Relaxed structures from a DFT study of interstitial H in amorphous In-W oxide (In:W = 14:1)

They can include metastable forms and reference structures, such as a clean host or a free molecule. Learned potentials proposed many of the starting structures, and made any amorphous part.

A periodic cell (HIn56O96W4, charge -1), relaxed in HSE06:
157
Lattice="12.7245 0 0 0 12.7245 0 0 0 12.7245" pbc="T T T"
In 11.535 1.772 0.062
O 4.27 6.552 0.081
O 7.875 0.108 0.223
O 0.863 2.696 0.188
O 4.014 3.819 0.282
In 2.037 0.883 0.419
O 11.024 3.731 0.378
In 5.679 12.69 0.44
In 2.031 6.369 0.496
In 8.883 4.331 0.578
O 6.819 4.942 0.557
O 12.652 5.825 0.705
W 6.192 6.872 0.825
O 1.204 10.467 0.798
O 3.696 12.403 0.894
O 11.49 8.375 1.085
In 12.196 11.752 1.146
O 5.645 8.509 1.406
O 8.331 10.23 1.745
O 11.05 0.735 1.798
O 8.616 2.563 1.772
In 0.201 3.985 1.766
In 10.916 6.493 1.89
O 7.641 7.003 1.857
O 2.183 4.884 2.016
W 3.891 3.697 2.075
In 0.442 9.066 2.122
O 1.216 0.028 2.158
In 8.345 0.535 2.207
O 2.693 2.368 2.2
O 1.668 7.519 2.195
O 5.077 5.626 2.294
O 6.285 12.278 2.418
O 5.259 2.635 2.499
O 9.408 5.087 2.589
In 2.949 11.426 2.591
In 6.436 10.031 2.723
O 11.804 10.529 2.87
O 12.236 5.376 3.322
In 9.724 9.964 3.324
O 10.122 7.797 3.413
O 4.478 10.219 3.394
O 12.676 2.661 3.473
In 8.452 3.351 3.664
In 1.602 1.375 3.794
In 1.398 6.267 3.823
In 8.353 6.569 3.775
O 1.779 10.076 3.817
O 9.482 12.248 3.755
In 11.147 0.944 3.866
O 3.787 4.448 3.861
In 5.451 0.935 3.959
O 7.508 1.42 4.01
O 3.418 0.277 4.061
W 4.843 6.219 4.082
O 6.207 7.331 4.064
O 3.432 7.282 4.175
O 7.769 10.032 4.405
O 10.232 2.692 4.739
O 0.15 0.095 4.773
O 7.615 4.843 4.792
In 0.077 10.647 4.814
In 12.074 4.066 5.04
O 0.271 7.74 5.014
In 3.578 9.496 5.083
O 10.847 9.802 5.254
In 7.957 12.184 5.313
In 10.907 7.53 5.447
O 1.396 4.969 5.544
O 2.031 2.174 5.732
O 4.852 2.163 5.691
O 4.936 5.513 5.738
O 8.852 7.316 5.718
O 5.913 12.306 5.651
In 3.463 3.789 5.767
O 11.016 5.417 6.192
H 6.612 7.281 6.203
O 10.76 0.249 6.329
In 3.351 0.638 6.342
In 7.573 8.912 6.32
O 3.22 11.22 6.376
O 5.445 9.368 6.479
O 8.07 1.058 6.685
In 9.819 2.071 6.683
In 7.257 5.7 6.742
O 2.823 8.325 6.652
In 0.043 0.565 6.93
In 0.995 7.328 6.906
O 0.113 10.934 6.913
In 10.553 10.993 6.915
O 12.201 2.712 6.968
O 8.449 10.811 6.962
In 6.312 1.87 7.243
In 5.242 11.278 7.363
O 11.404 7.732 7.552
O 6.498 3.929 7.686
In 1.135 3.792 7.752
O 3.188 4.016 7.78
O 1.85 0.325 7.887
O 4.741 0.652 8.027
In 4.44 8.182 8.023
In 1.984 10.623 8.039
O 0.596 5.757 8.236
O 5.767 6.603 8.209
In 10.793 5.8 8.259
O 9.59 2.879 8.493
O 8.645 5.713 8.546
O 7.976 8.511 8.457
O 1.124 8.615 8.701
O 3.949 10.145 8.783
In 4.723 4.941 8.884
O 10.555 10.553 8.908
O 11.979 0.452 9.108
In 11.855 8.953 9.171
O 6.37 10.99 9.172
In 8.414 10.326 9.264
O 6.873 1.856 9.448
In 7.921 3.847 9.372
O 3.393 6.741 9.449
In 11.349 2.46 9.523
O 0.851 2.741 9.616
In 7.177 7.125 9.781
In 1.249 0.553 9.938
O 11.243 4.503 9.859
In 4.796 1.424 10.05
In 1.282 6.774 9.954
O 1.461 11.236 9.957
O 5.543 8.635 10.105
O 4.245 3.464 10.332
O 6.406 5.117 10.286
O 11.764 7.152 10.427
W 5.109 10.565 10.547
O 8.807 11.978 10.499
O 4.37 12.162 10.526
In 11.027 11.909 10.657
In 8.155 1.199 11.107
O 10.395 1.398 11.108
O 12.065 9.833 11.055
O 2.742 1.37 11.191
In 2.247 3.393 11.2
In 4.013 7.739 11.212
O 8.97 9.225 11.178
O 1.478 5.241 11.378
O 8.177 3.301 11.464
O 3.672 9.824 11.489
In 1.442 9.961 11.547
In 11.649 5.304 11.691
O 1.864 7.89 11.682
O 5.819 1.608 11.924
In 5.929 3.761 11.867
O 6.827 7.284 11.954
In 10.668 8.343 11.953
O 6.245 10.848 11.961
O 0.173 0.19 12.056
In 8.543 10.831 12.481
O 9.973 6.252 12.619
O 10.569 11.382 12.642

A periodic cell (HIn56O96W4, charge -1), relaxed in r2SCAN:
157
Lattice="12.7245 0 0 0 12.7245 0 0 0 12.7245" pbc="T T T"
O 7.876 0.078 0.233
In 11.586 1.771 0.151
O 0.928 2.681 0.255
O 3.969 3.829 0.275
In 2.025 0.821 0.395
In 2.188 6.35 0.391
O 11.131 3.763 0.473
In 5.693 12.713 0.466
In 8.935 4.348 0.574
O 6.849 4.989 0.57
W 6.265 6.908 0.744
O 0.061 5.966 0.783
O 1.149 10.434 0.8
O 3.705 12.396 0.908
O 11.471 8.43 1.161
In 12.167 11.638 1.23
O 2.634 8.139 1.364
O 5.536 8.501 1.36
H 3.57 8.342 1.552
O 8.648 2.566 1.739
O 8.334 10.174 1.739
O 11.031 0.669 1.83
In 0.277 4.048 1.816
O 7.666 7.131 1.847
O 2.243 5.029 2.046
In 10.906 6.55 1.978
W 3.921 3.742 2.101
In 0.662 8.862 2.13
O 1.209 0.036 2.16
In 8.399 0.535 2.197
O 2.699 2.462 2.298
O 5.107 5.764 2.285
O 5.307 2.658 2.448
O 6.307 12.294 2.44
O 9.348 5.103 2.612
In 2.925 11.445 2.615
In 6.445 10.02 2.693
O 11.831 10.447 2.97
In 9.745 9.959 3.337
O 12.165 5.38 3.354
O 4.513 10.276 3.383
O 12.672 2.682 3.48
O 10.042 7.76 3.589
In 8.458 3.356 3.653
In 1.189 6.609 3.714
In 1.574 1.384 3.814
In 8.261 6.566 3.762
O 9.486 12.231 3.756
In 11.173 0.892 3.925
O 3.941 4.516 3.861
O 1.846 10.076 3.869
In 5.443 0.974 3.958
O 7.517 1.436 4.002
O 3.408 0.311 4.099
W 4.835 6.354 4.069
O 3.439 7.45 4.056
O 6.242 7.452 4.177
O 7.768 10.081 4.404
O 10.232 2.708 4.715
O 0.202 0.04 4.803
O 7.5 4.831 4.778
In 0.055 10.353 4.898
In 12.059 4.086 5.064
In 3.612 9.582 5.084
O 0.131 7.999 5.285
In 7.977 12.284 5.31
O 1.487 5.343 5.434
O 10.686 9.771 5.364
In 10.749 7.54 5.644
O 4.831 2.238 5.688
O 2.016 2.39 5.664
O 5.922 12.39 5.703
In 3.454 3.949 5.753
O 4.822 5.717 5.781
O 8.487 7.247 5.824
O 10.906 5.414 6.204
O 10.73 0.273 6.271
In 7.577 9.079 6.299
In 3.31 0.769 6.362
O 5.483 9.395 6.435
O 3.179 11.319 6.463
O 8.107 1.165 6.681
In 9.883 2.151 6.7
In 7.367 5.636 6.739
O 2.85 8.429 6.682
In 1.212 7.04 6.795
In 0.017 0.48 6.923
O 12.163 2.717 6.904
O 0.13 10.947 6.962
O 8.409 10.953 7.001
In 10.522 11.051 6.96
In 6.299 1.868 7.228
In 5.208 11.336 7.388
O 6.481 3.934 7.689
O 10.982 7.685 7.728
In 1.22 3.41 7.849
O 3.197 4.028 7.784
O 1.789 0.935 7.895
O 5.968 6.645 7.987
In 4.561 8.175 7.974
In 1.995 10.302 7.987
O 4.708 0.686 8.054
O 0.55 5.533 8.188
In 10.839 5.687 8.348
O 7.94 8.594 8.371
O 9.621 2.933 8.529
O 8.654 5.701 8.595
O 1.025 8.423 8.561
In 4.787 4.966 8.815
O 3.986 10.098 8.786
O 10.563 10.573 8.937
O 11.941 0.438 9.104
In 11.799 8.885 9.163
O 6.371 11.021 9.171
O 3.465 6.701 9.275
In 8.423 10.368 9.259
In 7.916 3.847 9.405
O 6.887 1.86 9.452
In 11.312 2.439 9.652
In 7.294 7.158 9.741
O 0.773 2.715 9.808
In 1.267 6.653 9.842
O 1.518 11.187 9.842
In 1.238 0.513 9.942
O 11.174 4.473 10.021
In 4.803 1.437 10.072
O 5.602 8.589 10.052
O 4.269 3.493 10.326
O 6.386 5.2 10.261
O 11.808 7.114 10.475
O 8.81 11.987 10.531
W 5.141 10.55 10.56
O 4.412 12.157 10.575
In 11.048 11.886 10.703
O 12.111 9.821 11.021
In 4.019 7.71 11.094
O 9.001 9.191 11.113
In 8.139 1.213 11.153
O 2.778 1.329 11.184
O 10.381 1.373 11.224
In 2.298 3.361 11.28
O 1.5 5.213 11.374
O 8.163 3.337 11.487
O 1.897 7.847 11.452
O 3.698 9.799 11.486
In 1.475 9.935 11.535
In 11.754 5.341 11.782
O 5.842 1.642 11.948
In 5.892 3.838 11.872
O 7.002 7.359 11.925
O 0.171 0.154 12.031
In 10.709 8.373 11.994
O 6.284 10.788 11.982
In 8.528 10.783 12.468
O 4.456 6.431 12.593
O 10.023 6.246 12.703
O 10.57 11.264 12.671

A periodic cell (HIn56O96W4, charge -1), relaxed in HSE06:
157
Lattice="12.7245 0 0 0 12.7245 0 0 0 12.7245" pbc="T T T"
In 11.597 1.766 0.127
O 7.877 0.088 0.241
O 0.921 2.696 0.206
O 4.043 3.789 0.308
In 2.027 0.847 0.408
O 11.116 3.749 0.447
In 2.151 6.343 0.373
In 5.682 12.693 0.448
In 8.926 4.331 0.585
O 6.847 4.989 0.55
O 0.046 5.948 0.728
W 6.279 6.9 0.715
O 1.111 10.416 0.807
O 3.701 12.41 0.923
O 11.456 8.409 1.162
O 2.627 8.122 1.329
In 12.183 11.658 1.26
O 5.564 8.483 1.356
H 3.558 8.315 1.52
O 11.1 0.707 1.839
O 8.645 2.552 1.751
In 0.266 4.054 1.783
O 8.331 10.2 1.757
O 7.648 7.091 1.851
O 2.235 4.981 1.951
In 10.863 6.551 1.962
W 3.886 3.749 2.111
In 0.662 8.849 2.124
O 1.237 0.044 2.176
In 8.367 0.531 2.211
O 2.691 2.439 2.273
O 5.068 5.697 2.3
O 6.292 12.298 2.424
O 5.259 2.71 2.589
O 9.324 5.093 2.599
In 6.44 10.013 2.7
In 2.935 11.475 2.652
O 11.812 10.446 2.981
O 12.107 5.384 3.289
In 9.73 9.96 3.355
O 4.511 10.269 3.389
O 12.722 2.741 3.493
O 10.007 7.75 3.603
In 8.48 3.338 3.656
In 1.068 6.652 3.75
In 1.594 1.426 3.841
In 8.243 6.545 3.768
O 9.494 12.258 3.755
In 11.191 0.919 3.913
O 3.749 4.543 3.887
O 1.845 10.096 3.879
In 5.466 0.942 3.966
O 7.522 1.424 4.002
W 4.796 6.316 4.046
O 3.418 0.332 4.126
O 3.42 7.417 4.099
O 6.202 7.396 4.129
O 7.759 10.075 4.41
O 10.254 2.706 4.714
O 0.201 0.114 4.796
O 7.593 4.8 4.812
In 0.036 10.303 4.892
In 12.042 4.151 5.035
In 3.606 9.546 5.079
O 0.061 8.05 5.309
In 7.998 12.275 5.318
O 10.64 9.778 5.374
O 1.245 5.384 5.46
O 4.922 2.152 5.719
O 4.96 5.609 5.72
In 10.689 7.556 5.667
O 5.954 12.343 5.703
O 2.103 2.365 5.763
In 3.673 3.817 5.78
O 8.429 7.25 5.834
O 10.859 5.43 6.205
O 10.754 0.286 6.313
In 7.582 9.089 6.328
In 3.342 0.687 6.372
O 3.243 11.246 6.431
O 5.497 9.356 6.462
O 8.137 1.168 6.667
In 9.904 2.158 6.693
In 7.301 5.622 6.728
O 2.862 8.378 6.666
In 1.165 7.118 6.8
In 0.04 0.51 6.904
O 12.204 2.74 6.888
O 0.11 10.935 6.917
O 8.426 10.949 7.009
In 10.538 11.065 6.966
In 6.353 1.831 7.283
In 5.239 11.296 7.385
In 1.197 3.642 7.73
O 6.46 3.913 7.706
O 3.198 4.152 7.73
O 10.967 7.688 7.748
O 1.838 0.501 7.867
O 5.928 6.642 7.996
In 4.518 8.181 7.996
In 1.984 10.43 8
O 4.744 0.669 8.061
O 0.537 5.637 8.198
In 10.782 5.695 8.331
O 7.95 8.598 8.411
O 9.651 2.967 8.507
O 8.619 5.692 8.596
O 1.026 8.49 8.558
O 3.978 10.114 8.788
In 4.772 4.981 8.852
O 10.571 10.581 8.937
O 11.968 0.453 9.123
In 11.801 8.897 9.168
O 6.379 10.995 9.177
O 3.464 6.724 9.317
In 8.441 10.368 9.29
In 7.913 3.839 9.401
O 6.916 1.85 9.468
In 11.359 2.45 9.607
O 0.86 2.717 9.626
In 7.251 7.147 9.721
In 1.26 0.501 9.92
In 1.265 6.703 9.853
O 1.505 11.174 9.895
O 11.251 4.484 9.974
In 4.816 1.425 10.079
O 5.58 8.591 10.067
O 4.266 3.469 10.309
O 6.381 5.184 10.266
O 11.803 7.139 10.5
O 8.832 12.002 10.538
W 5.136 10.55 10.558
O 4.417 12.152 10.562
In 11.064 11.898 10.71
O 12.091 9.83 11.028
In 4.005 7.729 11.127
In 8.171 1.215 11.163
O 2.761 1.331 11.175
O 10.407 1.413 11.19
In 2.267 3.351 11.2
O 9.03 9.242 11.161
O 1.567 5.226 11.33
O 8.162 3.332 11.484
O 1.888 7.87 11.458
O 3.703 9.81 11.487
In 1.455 9.939 11.556
In 11.703 5.346 11.768
O 5.844 1.627 11.943
In 5.898 3.818 11.872
O 7.029 7.363 11.921
O 0.188 0.169 12.04
In 10.721 8.383 11.996
O 6.277 10.809 11.967
In 8.562 10.816 12.495
O 4.486 6.442 12.597
O 10 6.23 12.698
O 10.588 11.342 12.688
